Relaxed point defects in FeMnSiAl3 (Amm2)

Each is one defect in a periodic cell, named by the atoms that it adds and removes. Nearby atoms may have rearranged, and its site needn't be the most stable one. Unless it was free, the lattice is the bulk crystal's, which may come from another functional.

One interstitial H atom (Al18Fe6HMn6Si6, net moment 1 μB), relaxed in r2SCAN with the lattice free:
37
Lattice="-0.0002 -0.0002 8.2663 -8.4707 0 0.0002 -4.2355 -6.3619 4.1334" pbc="T T T"
Al -4.217 -2.105 1.409
Al -6.369 -2.105 2.833
Al -2.064 -2.105 2.833
Si -4.217 -4.256 2.91
Si -8.452 -4.22 2.954
Fe -4.217 -2.105 3.964
Mn -10.576 -4.223 4.104
Mn -6.328 -4.223 4.104
Fe -8.452 -2.105 4.07
Al -10.585 -6.342 5.442
Al -6.319 -6.342 5.442
Al -4.217 -4.282 5.425
Al -6.369 -2.105 5.427
Al -2.064 -2.105 5.427
Al -8.452 -4.216 5.459
H -4.216 -2.101 5.588
Si -8.452 -6.316 7.043
Al -10.588 -4.217 6.972
Al -6.316 -4.217 6.972
Si -12.688 -6.351 7.088
Si -8.452 -2.105 7.069
Si -4.217 -2.105 7.283
Mn -10.564 -6.349 8.237
Mn -6.34 -6.348 8.237
Fe -8.452 -4.216 8.173
Fe -4.216 -4.233 8.236
Mn -6.334 -2.105 8.25
Mn -2.099 -2.105 8.25
Al -12.687 -6.355 9.592
Al -8.452 -6.289 9.558
Al -10.554 -4.23 9.575
Al -6.35 -4.23 9.575
Al -8.452 -2.105 9.571
Al -10.551 -6.354 11.105
Al -6.353 -6.354 11.105
Fe -12.688 -6.356 12.307
Fe -8.452 -6.339 12.37
